Relaxed crystal structures

ScZrC2 (R-3m), relaxed in r2SCAN:
{"group": "R-3m", "cell": {"a": 3.325, "c": 16.244}, "sites": [["Zr", "3a", 0, 0, 0], ["Sc", "3b", 0, 0, 0.5], ["C", "6c", 0, 0, 0.2517]]}

CeZrC2 (R-3m), relaxed in r2SCAN:
{"group": "R-3m", "cell": {"a": 3.47, "c": 17.463}, "sites": [["Zr", "3a", 0, 0, 0], ["Ce", "3b", 0, 0, 0.5], ["C", "6c", 0, 0, 0.2568]]}

Sc15Zr21B4C36 (P4/mmm), relaxed in r2SCAN:
{"group": "P4/mmm", "cell": {"a": 6.65, "c": 21.937}, "sites": [["B", "4j", 0.2474, 0.2474, 0], ["C", "8r", 0.2495, 0.2495, 0.0671], ["Zr", "2g", 0, 0, 0.0763], ["Sc", "2h", 0.5, 0.5, 0.0757], ["Sc", "4i", 0, 0.5, 0.0767], ["Zr", "8r", 0.2516, 0.2516, 0.1806], ["C", "2g", 0, 0, 0.1738], ["C", "2h", 0.5, 0.5, 0.1758], ["C", "4i", 0, 0.5, 0.1766], ["Zr", "2g", 0, 0, 0.2886], ["Zr", "2h", 0.5, 0.5, 0.2884], ["Zr", "4i", 0, 0.5, 0.2881], ["C", "8r", 0.2499, 0.2499, 0.2835], ["Sc", "8r", 0.2492, 0.2492, 0.3933], ["C", "2g", 0, 0, 0.3901], ["C", "2h", 0.5, 0.5, 0.3914], ["C", "4i", 0, 0.5, 0.3928], ["Sc", "1b", 0, 0, 0.5], ["Zr", "1d", 0.5, 0.5, 0.5], ["Zr", "2e", 0, 0.5, 0.5], ["C", "4k", 0.2523, 0.2523, 0.5]]}

Sc15Zr21B4C36 (P4mm), relaxed in r2SCAN:
{"group": "P4mm", "cell": {"a": 6.655, "c": 21.955}, "sites": [["B", "4d", 0.2495, 0.2495, -0.0016], ["C", "4d", 0.2491, 0.2491, 0.0644], ["Zr", "1a", 0, 0, 0.0788], ["Sc", "1b", 0.5, 0.5, 0.0791], ["Sc", "2c", 0.5, 0, 0.079], ["Sc", "4d", 0.2513, 0.2513, 0.1806], ["C", "1a", 0, 0, 0.1723], ["C", "1b", 0.5, 0.5, 0.1762], ["C", "2c", 0.5, 0, 0.1756], ["Sc", "1a", 0, 0, 0.285], ["Zr", "1b", 0.5, 0.5, 0.2852], ["Sc", "2c", 0.5, 0, 0.2844], ["C", "4d", 0.252, 0.252, 0.2861], ["Zr", "4d", 0.2494, 0.2494, 0.3914], ["C", "1a", 0, 0, 0.3931], ["C", "1b", 0.5, 0.5, 0.3927], ["C", "2c", 0.5, 0, 0.3942], ["Zr", "1a", 0, 0, 0.4997], ["Zr", "1b", 0.5, 0.5, 0.4998], ["Zr", "2c", 0.5, 0, 0.4994], ["C", "4d", 0.2502, 0.2502, 0.5006], ["Zr", "4d", 0.2492, 0.2492, 0.6073], ["C", "1a", 0, 0, 0.6073], ["C", "1b", 0.5, 0.5, 0.6078], ["C", "2c", 0.5, 0, 0.6084], ["Sc", "1a", 0, 0, 0.7143], ["Zr", "1b", 0.5, 0.5, 0.7137], ["Zr", "2c", 0.5, 0, 0.7139], ["C", "4d", 0.2514, 0.2514, 0.7159], ["Zr", "4d", 0.2493, 0.2493, 0.82], ["C", "1a", 0, 0, 0.8247], ["C", "1b", 0.5, 0.5, 0.8236], ["C", "2c", 0.5, 0, 0.8235], ["Sc", "1a", 0, 0, 0.9244], ["Sc", "1b", 0.5, 0.5, 0.9234], ["Sc", "2c", 0.5, 0, 0.9239], ["C", "4d", 0.2508, 0.2508, 0.9319]]}

Zr7Ga4C5 (P-3m1), relaxed in r2SCAN:
{"group": "P-3m1", "cell": {"a": 3.346, "c": 25.666}, "sites": [["Zr", "1a", 0, 0, 0], ["C", "2d", "1/3", "2/3", 0.0551], ["Zr", "2d", "2/3", "1/3", 0.1005], ["Ga", "2c", 0, 0, 0.1889], ["Ga", "2d", "1/3", "2/3", 0.2601], ["Zr", "2c", 0, 0, 0.3459], ["C", "2d", "2/3", "1/3", 0.3922], ["Zr", "2d", "1/3", "2/3", 0.4487], ["C", "1b", 0, 0, 0.5]]}

Sc15Zr21B4C36 (Cm), relaxed in r2SCAN:
{"group": "Cm", "cell": {"a": 9.403, "b": 9.404, "c": 21.98, "beta": 90.01}, "sites": [["B", "2a", 0.2491, 0, -0.0017], ["B", "2a", 0.7509, 0, -0.0017], ["B", "4b", 0.5, 0.2509, -0.0006], ["C", "2a", 0.2489, 0, 0.0644], ["C", "2a", 0.751, 0, 0.0644], ["C", "4b", 0.4999, 0.251, 0.0657], ["Zr", "2a", 0, 0, 0.0781], ["Sc", "2a", 0.4999, 0, 0.078], ["Sc", "4b", 0.25, 0.25, 0.0784], ["Sc", "2a", 0.2509, 0, 0.1815], ["Sc", "2a", 0.7491, 0, 0.1814], ["Zr", "4b", 0.5, 0.248, 0.182], ["C", "2a", 0, 0, 0.1727], ["C", "2a", 0.4997, 0, 0.176], ["C", "4b", 0.25, 0.2498, 0.1755], ["Sc", "2a", -0.0009, 0, 0.2875], ["Zr", "2a", 0.5011, 0, 0.2877], ["Sc", "4b", 0.2501, 0.2505, 0.2865], ["C", "2a", 0.2521, 0, 0.2877], ["C", "2a", 0.7476, 0, 0.2873], ["C", "4b", 0.5, 0.2476, 0.2821], ["Zr", "2a", 0.2492, 0, 0.3926], ["Sc", "2a", 0.7506, 0, 0.3928], ["Sc", "4b", 0.4999, 0.2508, 0.3925], ["C", "2a", 0.0023, 0, 0.3942], ["C", "2a", 0.4977, 0, 0.3934], ["C", "4b", 0.2499, 0.2476, 0.3953], ["Zr", "2a", -0.0007, 0, 0.499], ["Zr", "2a", 0.5004, 0, 0.4991], ["Zr", "4b", 0.2499, 0.2505, 0.4991], ["C", "2a", 0.2501, 0, 0.5011], ["C", "2a", 0.7498, 0, 0.5013], ["C", "4b", 0.4999, 0.2498, 0.5023], ["Zr", "2a", 0.25, 0, 0.6071], ["Zr", "2a", 0.7499, 0, 0.6072], ["Zr", "4b", 0.5, 0.25, 0.6068], ["C", "2a", 0, 0, 0.6089], ["C", "2a", 0.4999, 0, 0.6089], ["C", "4b", 0.2499, 0.25, 0.609], ["Zr", "2a", 0, 0, 0.7142], ["Zr", "2a", 0.5, 0, 0.7142], ["Zr", "4b", 0.25, 0.25, 0.7142], ["C", "2a", 0.25, 0, 0.7165], ["C", "2a", 0.75, 0, 0.7165], ["C", "4b", 0.5, 0.25, 0.717], ["Zr", "2a", 0.2499, 0, 0.8213], ["Zr", "2a", 0.7501, 0, 0.8213], ["Zr", "4b", 0.5, 0.2501, 0.8212], ["C", "2a", 0, 0, 0.8243], ["C", "2a", 0.5, 0, 0.8241], ["C", "4b", 0.25, 0.25, 0.8243], ["Sc", "2a", 0, 0, 0.925], ["Sc", "2a", 0.5001, 0, 0.9244], ["Sc", "4b", 0.25, 0.25, 0.9246], ["C", "2a", 0.2506, 0, 0.9317], ["C", "2a", 0.7495, 0, 0.9318], ["C", "4b", 0.5001, 0.2494, 0.9329]]}

Sc15Zr21B4C36 (P4mm), relaxed in r2SCAN:
{"group": "P4mm", "cell": {"a": 6.652, "c": 21.958}, "sites": [["B", "1a", 0, 0, -0.0002], ["B", "1b", 0.5, 0.5, -0.0021], ["B", "2c", 0.5, 0, 0.0006], ["C", "1a", 0, 0, 0.0659], ["C", "1b", 0.5, 0.5, 0.0636], ["C", "2c", 0.5, 0, 0.0665], ["Sc", "4d", 0.2505, 0.2505, 0.0783], ["Zr", "1a", 0, 0, 0.1804], ["Sc", "1b", 0.5, 0.5, 0.1794], ["Sc", "2c", 0.5, 0, 0.1791], ["C", "4d", 0.2484, 0.2484, 0.1765], ["Zr", "4d", 0.2503, 0.2503, 0.2855], ["C", "1a", 0, 0, 0.2834], ["C", "1b", 0.5, 0.5, 0.2847], ["C", "2c", 0.5, 0, 0.2862], ["Sc", "1a", 0, 0, 0.3928], ["Zr", "1b", 0.5, 0.5, 0.393], ["Zr", "2c", 0.5, 0, 0.3927], ["C", "4d", 0.2511, 0.2511, 0.3926], ["Zr", "4d", 0.2499, 0.2499, 0.5], ["C", "1a", 0, 0, 0.5007], ["C", "1b", 0.5, 0.5, 0.4997], ["C", "2c", 0.5, 0, 0.5], ["Zr", "1a", 0, 0, 0.6068], ["Sc", "1b", 0.5, 0.5, 0.6071], ["Zr", "2c", 0.5, 0, 0.6075], ["C", "4d", 0.2487, 0.2487, 0.6077], ["Zr", "4d", 0.2506, 0.2506, 0.7142], ["C", "1a", 0, 0, 0.7166], ["C", "1b", 0.5, 0.5, 0.7171], ["C", "2c", 0.5, 0, 0.7138], ["Zr", "1a", 0, 0, 0.8201], ["Zr", "1b", 0.5, 0.5, 0.8204], ["Sc", "2c", 0.5, 0, 0.821], ["C", "4d", 0.2497, 0.2497, 0.8237], ["Sc", "4d", 0.2501, 0.2501, 0.9225], ["C", "1a", 0, 0, 0.9336], ["C", "1b", 0.5, 0.5, 0.9316], ["C", "2c", 0.5, 0, 0.9346]]}
